Relaxed structures: P63/mmc Ta2AlC(0001) on R-3m Bi2Se3(0001)

7 cells of Ta2AlC(0001) on 4 of Bi2Se3(0001), with [1-540] along [1-210]; the film is strained by +2.2% and +2.2% in the plane and −1.6% along its normal. The learned potential PET-MAD placed the film on the substrate, for up to three pairs of terminations. DFT then relaxed up to 6 Å on each side of the interface, with the rest of the substrate held and the rest of the film rigid, and the same atoms of each slab alone.

The interface (14 Al, 24 Bi, 14 C, 36 Se and 28 Ta atoms), relaxed in r2SCAN+rVV10:
116
Lattice="8.2951 0 0 -4.1476 7.1838 0 0 0 56" pbc="T T F"
Se 0.008 0.007 7.471
Se 4.156 0.007 7.471
Se -2.066 3.599 7.471
Se 2.082 3.599 7.471
Bi 2.08 1.204 9.01
Bi 6.228 1.204 9.01
Bi 0.006 4.795 9.01
Bi 4.154 4.795 9.01
Se 0.005 2.398 10.946
Se 4.153 2.398 10.946
Se -2.069 5.99 10.946
Se 2.079 5.99 10.946
Bi 0 0 12.865
Bi 4.148 0 12.865
Bi -2.074 3.592 12.865
Bi 2.074 3.592 12.865
Se 2.074 1.197 14.424
Se 6.221 1.197 14.424
Se 0 4.789 14.424
Se 4.148 4.789 14.424
Se 0 2.395 17.171
Se 4.148 2.395 17.171
Se -2.074 5.986 17.171
Se 2.074 5.986 17.171
Bi 0 0 18.73
Bi 4.148 0 18.73
Bi -2.074 3.592 18.73
Bi 2.074 3.592 18.73
Se 2.074 1.197 20.665
Se 6.221 1.197 20.665
Se 0 4.789 20.665
Se 4.148 4.789 20.665
Bi 0 2.395 22.6
Bi 4.148 2.395 22.6
Bi -2.074 5.986 22.6
Bi 2.074 5.986 22.6
Se 0 0 24.159
Se 4.148 0 24.159
Se -2.074 3.592 24.159
Se 2.074 3.592 24.159
Se 2.074 1.197 26.906
Se 6.221 1.197 26.906
Se 0 4.789 26.906
Se 4.148 4.789 26.906
Bi 0 2.395 28.465
Bi 4.148 2.395 28.465
Bi -2.074 5.986 28.465
Bi 2.074 5.986 28.465
Se -0.016 7.179 30.226
Se 0.046 0.006 30.269
Se 6.237 3.557 30.619
Se 2.093 3.734 30.568
Bi 0.105 3.733 32.497
Bi 4.149 3.579 32.563
Bi 3.645 0.575 32.819
Bi 0.535 0.705 32.852
Se 5.834 2.269 34.962
Se 1.997 2.851 35.048
Se -1.858 5.515 34.997
Se 2.688 6.073 35.066
Ta 6.304 0.614 36.932
Ta -1.406 3.674 36.896
Ta 0.979 1.593 37.039
Ta 3.958 2.559 36.953
Ta 1.595 4.676 36.959
Ta 4.564 5.775 36.957
Ta -0.821 6.696 37.004
C 0.371 3.29 38.149
C 3.356 4.333 38.093
C 8.06 0.233 38.179
C 2.74 1.264 38.177
C 5.708 2.317 38.187
C -1.976 5.367 38.201
C 0.974 6.411 38.157
Ta 4.528 0.931 39.386
Ta -0.823 1.95 39.387
Ta 2.151 2.994 39.399
Ta 5.094 4.009 39.372
Ta -0.201 5.018 39.383
Ta 2.734 6.041 39.387
Ta -2.598 7.085 39.413
Al 6.302 0.584 41.59
Al 0.969 1.61 41.59
Al 3.932 2.636 41.59
Al -1.401 3.662 41.59
Al 1.561 4.689 41.59
Al 4.524 5.715 41.59
Al -0.808 6.741 41.59
Ta 4.523 0.925 43.789
Ta -0.809 1.951 43.789
Ta 2.153 2.977 43.789
Ta 5.116 4.004 43.789
Ta -0.217 5.03 43.789
Ta 2.746 6.056 43.789
Ta -2.587 7.082 43.789
C 8.08 0.24 45.023
C 2.747 1.266 45.023
C 5.71 2.292 45.023
C 0.377 3.318 45.023
C 3.34 4.345 45.023
C -1.993 5.371 45.023
C 0.97 6.397 45.023
Ta 6.301 0.582 46.246
Ta 0.968 1.608 46.246
Ta 3.93 2.634 46.246
Ta -1.402 3.66 46.246
Ta 1.56 4.686 46.246
Ta 4.523 5.713 46.246
Ta -0.81 6.739 46.246
Al 4.531 0.919 48.439
Al -0.801 1.945 48.439
Al 2.161 2.971 48.439
Al 5.124 3.997 48.439
Al -0.209 5.024 48.439
Al 2.754 6.05 48.439
Al -2.579 7.076 48.439

The strained slab of P63/mmc Ta2AlC(0001) alone (14 Al, 14 C and 28 Ta atoms), relaxed in r2SCAN+rVV10:
56
Lattice="8.2951 0 0 -4.1476 7.1838 0 0 0 25.6" pbc="T T F"
Ta 6.322 0.582 7.088
Ta 0.99 1.608 7.088
Ta 3.953 2.634 7.088
Ta -1.38 3.66 7.088
Ta 1.582 4.687 7.088
Ta 4.545 5.713 7.088
Ta -0.788 6.739 7.088
C 8.089 0.241 8.245
C 2.756 1.267 8.245
C 5.719 2.294 8.245
C 0.386 3.32 8.245
C 3.349 4.346 8.245
C -1.984 5.372 8.245
C 0.979 6.399 8.245
Ta 4.523 0.929 9.49
Ta -0.81 1.956 9.49
Ta 2.153 2.982 9.49
Ta 5.115 4.008 9.49
Ta -0.217 5.034 9.49
Ta 2.745 6.06 9.49
Ta -2.587 7.087 9.49
Al 6.312 0.586 11.7
Al 0.979 1.612 11.7
Al 3.942 2.639 11.7
Al -1.391 3.665 11.7
Al 1.572 4.691 11.7
Al 4.534 5.717 11.7
Al -0.798 6.744 11.7
Ta 4.534 0.927 13.899
Ta -0.799 1.954 13.899
Ta 2.163 2.98 13.899
Ta 5.126 4.006 13.899
Ta -0.207 5.033 13.899
Ta 2.756 6.059 13.899
Ta -2.577 7.085 13.899
C 8.09 0.242 15.133
C 2.757 1.269 15.133
C 5.72 2.295 15.133
C 0.387 3.321 15.133
C 3.35 4.348 15.133
C -1.983 5.374 15.133
C 0.98 6.4 15.133
Ta 6.311 0.584 16.356
Ta 0.978 1.61 16.356
Ta 3.941 2.637 16.356
Ta -1.392 3.663 16.356
Ta 1.57 4.689 16.356
Ta 4.533 5.715 16.356
Ta -0.8 6.742 16.356
Al 4.541 0.921 18.549
Al -0.791 1.948 18.549
Al 2.171 2.974 18.549
Al 5.134 4 18.549
Al -0.199 5.026 18.549
Al 2.764 6.053 18.549
Al -2.569 7.079 18.549
